Relaxed structures: Fd-3m C(100) on Fm-3m RbCl(100)

13 cells of C(100) on 4 of RbCl(100), with [05-1] along [011]; the film is strained by +2.1% and +2.1% in the plane and −0.4% along its normal. The learned potential PET-MAD placed the film on the substrate, for up to three pairs of terminations. DFT then relaxed up to 6 Å on each side of the interface, with the rest of the substrate held and the rest of the film rigid, and the same atoms of each slab alone.

The interface (C208Cl24H26Rb24), relaxed in r2SCAN+rVV10:
282
Lattice="9.268 0 0 0 9.268 0 0 0 48" pbc="T T F"
Cl 4.629 0.005 7.214
Cl 9.263 0.005 7.214
Rb 2.314 2.321 7.217
Rb 6.948 2.321 7.217
Cl 4.629 4.639 7.214
Cl 9.263 4.639 7.214
Rb 2.314 6.955 7.217
Rb 6.948 6.955 7.217
Rb 0.008 0.008 10.475
Rb 4.642 0.008 10.475
Cl 2.32 2.325 10.465
Cl 6.954 2.325 10.465
Rb 0.008 4.642 10.475
Rb 4.642 4.642 10.475
Cl 2.32 6.959 10.465
Cl 6.954 6.959 10.465
Cl 0 0 13.759
Cl 4.634 0 13.759
Rb 2.317 2.317 13.759
Rb 6.951 2.317 13.759
Cl 0 4.634 13.759
Cl 4.634 4.634 13.759
Rb 2.317 6.951 13.759
Rb 6.951 6.951 13.759
Rb 0 0 17.036
Rb 4.634 0 17.036
Cl 2.317 2.317 17.036
Cl 6.951 2.317 17.036
Rb 0 4.634 17.036
Rb 4.634 4.634 17.036
Cl 2.317 6.951 17.036
Cl 6.951 6.951 17.036
Cl 0.01 0.051 20.321
Cl 0.009 4.691 20.293
Cl 4.646 4.668 20.268
Rb 6.945 7.016 20.301
Cl 4.647 0.079 20.374
Rb 2.32 2.362 20.353
Rb 6.972 2.364 20.371
Rb 2.345 7.015 20.354
Rb 4.668 4.704 23.465
Rb 0.002 4.783 23.518
Cl 6.919 7.059 23.528
Rb 0.001 0.08 23.57
Rb 4.694 0.194 23.742
Cl 2.308 2.435 23.678
Cl 2.325 7.006 23.662
Cl 7.058 2.484 23.8
C 5.412 1.947 26.525
C 7.353 0.216 26.677
C 1.653 0.93 26.69
C 0.21 3.335 26.689
C 3.772 4.061 26.676
C 0.982 4.485 26.684
C 7.307 4.778 26.695
C 4.535 5.227 26.683
C 8.075 5.931 26.685
C 3.055 7.606 26.697
C 6.593 8.314 26.676
C 3.825 8.757 26.698
C 0.88 9.046 26.677
C 8.756 0.002 27.335
C 6.562 1.409 27.286
C 0.932 2.132 27.334
C 4.591 2.901 27.303
C 2.373 4.266 27.329
C 0.162 5.612 27.347
C 3.782 6.408 27.345
C 7.347 7.129 27.337
C 1.696 7.921 27.344
C 3.002 0.603 27.359
C 8.126 3.653 27.353
C 5.926 5.004 27.35
C 5.199 8.524 27.351
C 3.766 1.744 28.194
C 7.36 2.504 28.18
C 0.929 6.767 28.159
C 5.829 0.363 28.292
C 0.117 1.13 28.273
C 1.745 3.136 28.269
C 5.297 3.896 28.293
C 2.988 5.396 28.264
C 6.558 6.116 28.288
C 4.572 7.418 28.295
C 8.143 8.139 28.263
C 8.781 4.631 28.392
C 2.345 8.897 28.395
C 8.384 1.807 29.147
C 2.746 2.468 29.146
C 6.308 3.195 29.15
C 1.974 6.068 29.138
C 9.154 7.463 29.14
C 1.258 0.362 29.194
C 4.823 1.069 29.151
C 0.603 3.903 29.19
C 4.147 4.636 29.153
C 7.692 5.359 29.193
C 5.564 6.764 29.205
C 3.438 8.175 29.198
C 6.987 8.902 29.152
C 7.692 0.715 30.037
C 5.565 2.133 30.039
C 3.441 3.556 30.036
C 2 1.418 30.052
C 9.132 2.849 30.052
C 6.995 4.275 30.053
C 1.29 4.987 30.051
C 4.848 5.694 30.06
C 8.421 6.414 30.052
C 2.708 7.119 30.052
C 6.28 7.839 30.058
C 0.57 8.546 30.052
C 4.134 9.257 30.058
C 3.07 0.708 30.936
C 6.634 1.421 30.936
C 0.931 2.134 30.936
C 4.496 2.846 30.936
C 8.06 3.559 30.936
C 2.357 4.272 30.936
C 5.921 4.985 30.936
C 0.218 5.698 30.936
C 3.783 6.411 30.936
C 7.347 7.124 30.936
C 1.644 7.837 30.936
C 5.208 8.55 30.936
C 8.773 9.263 30.936
C 5.921 0.351 31.822
C 0.218 1.064 31.822
C 3.783 1.777 31.822
C 7.347 2.49 31.822
C 1.644 3.203 31.822
C 5.208 3.916 31.822
C 8.773 4.629 31.822
C 3.07 5.342 31.822
C 6.634 6.055 31.822
C 0.931 6.768 31.822
C 4.496 7.48 31.822
C 8.06 8.193 31.822
C 2.357 8.906 31.822
C 1.287 0.351 32.707
C 4.852 1.064 32.707
C 8.417 1.777 32.707
C 2.713 2.49 32.707
C 6.278 3.203 32.707
C 0.575 3.916 32.707
C 4.139 4.629 32.707
C 7.704 5.342 32.707
C 2 6.055 32.707
C 5.565 6.768 32.707
C 9.13 7.48 32.707
C 3.426 8.193 32.707
C 6.991 8.906 32.707
C 7.704 0.708 33.593
C 2 1.421 33.593
C 5.565 2.134 33.593
C 9.13 2.846 33.593
C 3.426 3.559 33.593
C 6.991 4.272 33.593
C 1.287 4.985 33.593
C 4.852 5.698 33.593
C 8.417 6.411 33.593
C 2.713 7.124 33.593
C 6.278 7.837 33.593
C 0.575 8.55 33.593
C 4.139 9.263 33.593
C 3.07 0.708 34.479
C 6.634 1.421 34.479
C 0.931 2.134 34.479
C 4.496 2.846 34.479
C 8.06 3.559 34.479
C 2.357 4.272 34.479
C 5.921 4.985 34.479
C 0.218 5.698 34.479
C 3.783 6.411 34.479
C 7.347 7.124 34.479
C 1.644 7.837 34.479
C 5.208 8.55 34.479
C 8.773 9.263 34.479
C 5.921 0.351 35.365
C 0.218 1.064 35.365
C 3.783 1.777 35.365
C 7.347 2.49 35.365
C 1.644 3.203 35.365
C 5.208 3.916 35.365
C 8.773 4.629 35.365
C 3.07 5.342 35.365
C 6.634 6.055 35.365
C 0.931 6.768 35.365
C 4.496 7.48 35.365
C 8.06 8.193 35.365
C 2.357 8.906 35.365
C 1.287 0.351 36.246
C 4.852 1.063 36.246
C 8.416 1.776 36.246
C 2.713 2.489 36.246
C 6.278 3.202 36.246
C 0.574 3.915 36.246
C 4.139 4.628 36.246
C 7.704 5.341 36.246
C 2 6.054 36.246
C 5.565 6.767 36.246
C 9.13 7.48 36.246
C 3.426 8.193 36.246
C 6.991 8.906 36.246
C 7.704 0.707 37.13
C 2.001 1.42 37.13
C 5.565 2.133 37.13
C 9.13 2.846 37.13
C 3.427 3.559 37.13
C 6.991 4.272 37.13
C 1.288 4.985 37.13
C 4.852 5.698 37.13
C 8.417 6.411 37.13
C 2.713 7.124 37.13
C 6.278 7.837 37.13
C 0.575 8.55 37.13
C 4.139 9.262 37.13
C 3.068 0.705 38.009
C 6.633 1.418 38.009
C 0.93 2.131 38.009
C 4.494 2.844 38.009
C 8.059 3.557 38.009
C 2.356 4.27 38.009
C 5.92 4.983 38.009
C 0.217 5.696 38.009
C 3.781 6.409 38.009
C 7.346 7.122 38.009
C 1.643 7.834 38.009
C 5.207 8.547 38.009
C 8.772 9.26 38.009
C 5.918 0.346 38.905
C 0.215 1.059 38.905
C 3.78 1.772 38.905
C 7.344 2.485 38.905
C 1.641 3.197 38.905
C 5.206 3.91 38.905
C 8.77 4.623 38.905
C 3.067 5.336 38.905
C 6.631 6.049 38.905
C 0.928 6.762 38.905
C 4.493 7.475 38.905
C 8.057 8.188 38.905
C 2.354 8.901 38.905
C 1.369 0.474 39.736
C 4.934 1.187 39.736
C 8.498 1.9 39.736
C 2.795 2.613 39.736
C 6.359 3.325 39.736
C 0.656 4.038 39.736
C 4.221 4.751 39.736
C 7.785 5.464 39.736
C 2.082 6.177 39.736
C 5.647 6.89 39.736
C 9.211 7.603 39.736
C 3.508 8.316 39.736
C 7.072 9.029 39.736
H 7.629 0.599 39.999
H 1.926 1.312 39.999
H 5.49 2.025 39.999
H 9.055 2.738 39.999
H 3.352 3.45 39.999
H 6.916 4.163 39.999
H 1.213 4.876 39.999
H 4.777 5.589 39.999
H 8.342 6.302 39.999
H 2.639 7.015 39.999
H 6.203 7.728 39.999
H 0.5 8.441 39.999
H 4.064 9.154 39.999
H 1.139 0.121 40.741
H 4.704 0.834 40.741
H 8.268 1.547 40.741
H 2.565 2.26 40.741
H 6.13 2.973 40.741
H 0.426 3.686 40.741
H 3.991 4.399 40.741
H 7.556 5.112 40.741
H 1.852 5.825 40.741
H 5.417 6.538 40.741
H 8.981 7.251 40.741
H 3.278 7.963 40.741
H 6.843 8.676 40.741

The strained slab of Fd-3m C(100) alone (C208H26), relaxed in r2SCAN+rVV10:
234
Lattice="9.268 0 0 0 9.268 0 0 0 28" pbc="T T F"
C 5.449 2.014 6.879
C 7.349 0.235 7.041
C 1.653 0.951 7.047
C 0.209 3.356 7.044
C 3.779 4.083 7.033
C 0.981 4.504 7.042
C 4.539 5.247 7.04
C 8.07 5.949 7.047
C 3.052 7.622 7.048
C 6.593 8.334 7.039
C 0.881 9.071 7.046
C 7.303 4.797 7.052
C 3.823 8.77 7.064
C 8.753 0.022 7.692
C 3.005 0.628 7.714
C 6.562 1.431 7.657
C 0.936 2.156 7.698
C 4.594 2.918 7.668
C 8.126 3.675 7.712
C 2.376 4.29 7.689
C 5.926 5.027 7.716
C 0.16 5.632 7.703
C 3.783 6.427 7.705
C 7.347 7.149 7.704
C 1.697 7.941 7.71
C 5.202 8.548 7.713
C 7.359 2.531 8.548
C 0.929 6.784 8.524
C 0.119 1.151 8.63
C 3.768 1.769 8.555
C 1.746 3.162 8.632
C 2.988 5.418 8.627
C 8.143 8.16 8.624
C 5.831 0.385 8.657
C 5.293 3.92 8.658
C 6.56 6.137 8.655
C 4.569 7.437 8.655
C 8.782 4.65 8.753
C 2.345 8.924 8.755
C 4.825 1.093 9.512
C 8.385 1.826 9.507
C 2.746 2.489 9.509
C 6.305 3.222 9.512
C 4.145 4.659 9.519
C 1.977 6.09 9.503
C 9.152 7.487 9.502
C 6.989 8.921 9.514
C 1.259 0.386 9.557
C 0.601 3.923 9.558
C 7.693 5.374 9.56
C 5.564 6.788 9.567
C 3.434 8.197 9.56
C 4.135 0.011 10.421
C 7.69 0.735 10.401
C 2.001 1.441 10.419
C 5.567 2.158 10.403
C 9.13 2.866 10.42
C 3.442 3.576 10.402
C 6.994 4.293 10.423
C 1.291 5.009 10.416
C 4.848 5.716 10.426
C 8.421 6.434 10.417
C 2.708 7.14 10.419
C 6.281 7.862 10.423
C 0.572 8.568 10.417
C 8.774 0.017 11.302
C 3.071 0.73 11.302
C 6.636 1.443 11.302
C 0.932 2.156 11.302
C 4.497 2.869 11.302
C 8.062 3.582 11.302
C 2.358 4.294 11.302
C 5.923 5.007 11.302
C 0.219 5.72 11.302
C 3.784 6.433 11.302
C 7.349 7.146 11.302
C 1.645 7.859 11.302
C 5.21 8.572 11.302
C 5.923 0.373 12.188
C 0.219 1.086 12.188
C 3.784 1.799 12.188
C 7.349 2.512 12.188
C 1.645 3.225 12.188
C 5.21 3.938 12.188
C 8.774 4.651 12.188
C 3.071 5.364 12.188
C 6.636 6.077 12.188
C 0.932 6.79 12.188
C 4.497 7.503 12.188
C 8.062 8.216 12.188
C 2.358 8.928 12.188
C 1.289 0.373 13.073
C 4.853 1.086 13.073
C 8.418 1.799 13.073
C 2.715 2.512 13.073
C 6.279 3.225 13.073
C 0.576 3.938 13.073
C 4.14 4.651 13.073
C 7.705 5.364 13.073
C 2.002 6.077 13.073
C 5.566 6.79 13.073
C 9.131 7.503 13.073
C 3.428 8.216 13.073
C 6.992 8.928 13.073
C 4.14 0.017 13.959
C 7.705 0.73 13.959
C 2.002 1.443 13.959
C 5.566 2.156 13.959
C 9.131 2.869 13.959
C 3.428 3.582 13.959
C 6.992 4.294 13.959
C 1.289 5.007 13.959
C 4.853 5.72 13.959
C 8.418 6.433 13.959
C 2.715 7.146 13.959
C 6.279 7.859 13.959
C 0.576 8.572 13.959
C 8.774 0.017 14.845
C 3.071 0.73 14.845
C 6.636 1.443 14.845
C 0.932 2.156 14.845
C 4.497 2.869 14.845
C 8.062 3.582 14.845
C 2.358 4.294 14.845
C 5.923 5.007 14.845
C 0.219 5.72 14.845
C 3.784 6.433 14.845
C 7.349 7.146 14.845
C 1.645 7.859 14.845
C 5.21 8.572 14.845
C 5.923 0.373 15.731
C 0.219 1.086 15.731
C 3.784 1.799 15.731
C 7.349 2.512 15.731
C 1.645 3.225 15.731
C 5.21 3.938 15.731
C 8.774 4.651 15.731
C 3.071 5.364 15.731
C 6.636 6.077 15.731
C 0.932 6.79 15.731
C 4.497 7.503 15.731
C 8.062 8.216 15.731
C 2.358 8.928 15.731
C 1.289 0.373 16.612
C 4.853 1.086 16.612
C 8.418 1.799 16.612
C 2.715 2.511 16.612
C 6.279 3.224 16.612
C 0.576 3.937 16.612
C 4.14 4.65 16.612
C 7.705 5.363 16.612
C 2.002 6.076 16.612
C 5.566 6.789 16.612
C 9.131 7.502 16.612
C 3.427 8.215 16.612
C 6.992 8.928 16.612
C 4.141 0.017 17.496
C 7.705 0.73 17.496
C 2.002 1.443 17.496
C 5.566 2.155 17.496
C 9.131 2.868 17.496
C 3.428 3.581 17.496
C 6.992 4.294 17.496
C 1.289 5.007 17.496
C 4.854 5.72 17.496
C 8.418 6.433 17.496
C 2.715 7.146 17.496
C 6.279 7.859 17.496
C 0.576 8.572 17.496
C 8.773 0.014 18.375
C 3.07 0.727 18.375
C 6.634 1.44 18.375
C 0.931 2.153 18.375
C 4.496 2.866 18.375
C 8.06 3.579 18.375
C 2.357 4.292 18.375
C 5.921 5.005 18.375
C 0.218 5.718 18.375
C 3.783 6.431 18.375
C 7.347 7.144 18.375
C 1.644 7.857 18.375
C 5.208 8.569 18.375
C 5.92 0.368 19.271
C 0.216 1.081 19.271
C 3.781 1.794 19.271
C 7.346 2.507 19.271
C 1.642 3.22 19.271
C 5.207 3.933 19.271
C 8.771 4.646 19.271
C 3.068 5.358 19.271
C 6.633 6.071 19.271
C 0.929 6.784 19.271
C 4.494 7.497 19.271
C 8.059 8.21 19.271
C 2.355 8.923 19.271
C 1.37 0.496 20.102
C 4.935 1.209 20.102
C 8.5 1.922 20.102
C 2.796 2.635 20.102
C 6.361 3.348 20.102
C 0.657 4.061 20.102
C 4.222 4.773 20.102
C 7.787 5.486 20.102
C 2.083 6.199 20.102
C 5.648 6.912 20.102
C 9.213 7.625 20.102
C 3.509 8.338 20.102
C 7.074 9.051 20.102
H 7.63 0.621 20.365
H 1.927 1.334 20.365
H 5.492 2.047 20.365
H 9.056 2.76 20.365
H 3.353 3.473 20.365
H 6.918 4.186 20.365
H 1.214 4.899 20.365
H 4.779 5.612 20.365
H 8.343 6.324 20.365
H 2.64 7.037 20.365
H 6.205 7.75 20.365
H 0.501 8.463 20.365
H 4.066 9.176 20.365
H 1.141 0.143 21.107
H 4.705 0.856 21.107
H 8.27 1.569 21.107
H 2.566 2.282 21.107
H 6.131 2.995 21.107
H 0.428 3.708 21.107
H 3.992 4.421 21.107
H 7.557 5.134 21.107
H 1.854 5.847 21.107
H 5.418 6.56 21.107
H 8.983 7.273 21.107
H 3.279 7.986 21.107
H 6.844 8.698 21.107
